Relaxed structures: Fm-3m Pd(100) on F-43m ZnS(100)

4 cells of Pd(100) on 2 of ZnS(100), with [01-1] along [001]; the film is strained by −2.6% and −2.6% in the plane and +3.8% along its normal. The learned potential PET-MAD placed the film on the substrate, for up to three pairs of terminations. DFT then relaxed up to 6 Å on each side of the interface, with the rest of the substrate held and the rest of the film rigid, and the same atoms of each slab alone.

The interface (Pd24S14Zn14), relaxed in r2SCAN+rVV10:
52
Lattice="3.7975 3.7975 0 -3.7975 3.7975 0 0 0 43.2" pbc="T T F"
S -0.004 1.899 6.616
Zn -0.004 0.452 8.225
Zn -0.002 3.349 8.224
S -1.901 3.801 9.487
S 1.893 3.801 9.489
Zn -1.876 5.699 10.841
Zn 1.87 5.699 10.843
S -0.003 1.899 12.169
S -0.003 5.697 12.198
Zn 0 0 13.524
Zn 0 3.797 13.524
S -1.899 3.798 14.867
S 1.899 3.797 14.867
Zn -1.899 1.899 16.209
Zn 1.899 1.899 16.209
S 0 1.899 17.552
S 0 5.696 17.552
Zn 0 0 18.895
Zn 0 3.797 18.895
S -1.898 3.78 20.205
S 1.899 3.814 20.255
Zn -1.897 5.654 21.525
Zn -1.897 1.942 21.606
S 0.047 1.925 22.912
S -0.044 5.723 22.912
Zn 0.435 3.872 24.269
Zn 3.367 3.872 24.27
S -1.895 3.133 25.307
Pd 1.901 4.79 26.221
Pd -0.025 3.004 26.609
Pd -1.893 5.023 26.558
Pd 0.033 6.805 26.61
Pd 1.904 3.056 28.53
Pd 0 1.132 28.61
Pd -1.894 3.013 28.627
Pd 0.01 4.93 28.61
Pd 0.01 3.03 30.628
Pd -1.893 4.937 30.63
Pd 1.904 4.925 30.628
Pd 0 6.828 30.628
Pd 0.005 1.131 32.651
Pd -1.894 3.03 32.651
Pd 1.903 3.03 32.651
Pd 0.005 4.928 32.651
Pd 0 3.024 34.661
Pd -1.899 4.923 34.661
Pd 1.899 4.923 34.661
Pd 0 6.821 34.661
Pd -0.001 1.125 36.663
Pd -1.9 3.024 36.663
Pd 1.898 3.024 36.663
Pd -0.001 4.923 36.663

The strained slab of Fm-3m Pd(100) alone (Pd24), relaxed in r2SCAN+rVV10:
24
Lattice="3.7975 3.7975 0 -3.7975 3.7975 0 0 0 23.04" pbc="T T F"
Pd 0.005 3.035 6.496
Pd -1.894 4.934 6.496
Pd 1.904 4.934 6.496
Pd 0.005 6.832 6.496
Pd 0.005 1.136 8.493
Pd -1.894 3.035 8.493
Pd 1.904 3.035 8.493
Pd 0.005 4.934 8.493
Pd 0.005 3.035 10.504
Pd -1.893 4.934 10.504
Pd 1.904 4.934 10.504
Pd 0.005 6.833 10.504
Pd 0.006 1.137 12.522
Pd -1.893 3.036 12.522
Pd 1.905 3.036 12.522
Pd 0.006 4.934 12.522
Pd 0.002 3.03 14.533
Pd -1.897 4.929 14.533
Pd 1.901 4.928 14.533
Pd 0.002 6.827 14.533
Pd 0.001 1.131 16.535
Pd -1.898 3.03 16.535
Pd 1.9 3.03 16.535
Pd 0.001 4.929 16.535

The interface (Pd24S14Zn14), relaxed in r2SCAN+rVV10:
52
Lattice="3.7975 3.7975 0 -3.7975 3.7975 0 0 0 43.2" pbc="T T F"
Zn 1.893 1.901 7.194
S -0.215 1.901 7.395
S 0.205 5.699 7.391
Zn -0.002 0.001 8.781
Zn -0.002 3.801 8.781
S -1.901 3.815 10.133
S 1.896 3.783 10.132
Zn -1.898 1.899 11.472
Zn 1.899 1.901 11.493
S 0 1.899 12.815
S 0 5.696 12.815
Zn 0 0 14.158
Zn 0 3.797 14.158
S -1.899 3.798 15.5
S 1.899 3.797 15.5
Zn -1.899 1.899 16.843
Zn 1.899 1.899 16.843
S 0 1.899 18.186
S 0 5.696 18.186
Zn -3.796 3.797 19.532
Zn 0.002 3.797 19.512
S -1.882 3.796 20.858
S 1.886 3.796 20.858
Zn -1.896 1.897 22.212
Zn -1.896 5.695 22.212
S 0.003 1.668 23.528
S 0.002 5.927 23.528
Zn 0 3.798 24.247
Pd -0.003 1.833 25.897
Pd -0.001 5.762 25.897
Pd -1.887 3.799 26.009
Pd 1.884 3.797 26.011
Pd 1.897 1.899 27.992
Pd -0.002 3.798 27.981
Pd 3.796 3.798 28.012
Pd 1.897 5.697 27.992
Pd -0.002 1.9 30.03
Pd -1.896 3.798 30.006
Pd 1.892 3.798 30.006
Pd -0.002 5.696 30.03
Pd 1.896 1.899 32.036
Pd -0.003 3.797 32.036
Pd 3.795 3.797 32.036
Pd 1.896 5.696 32.036
Pd -0.007 1.893 34.047
Pd -1.906 3.791 34.047
Pd 1.892 3.791 34.047
Pd -0.007 5.69 34.047
Pd 1.891 1.893 36.048
Pd -0.008 3.792 36.048
Pd 3.789 3.792 36.048
Pd 1.891 5.69 36.048
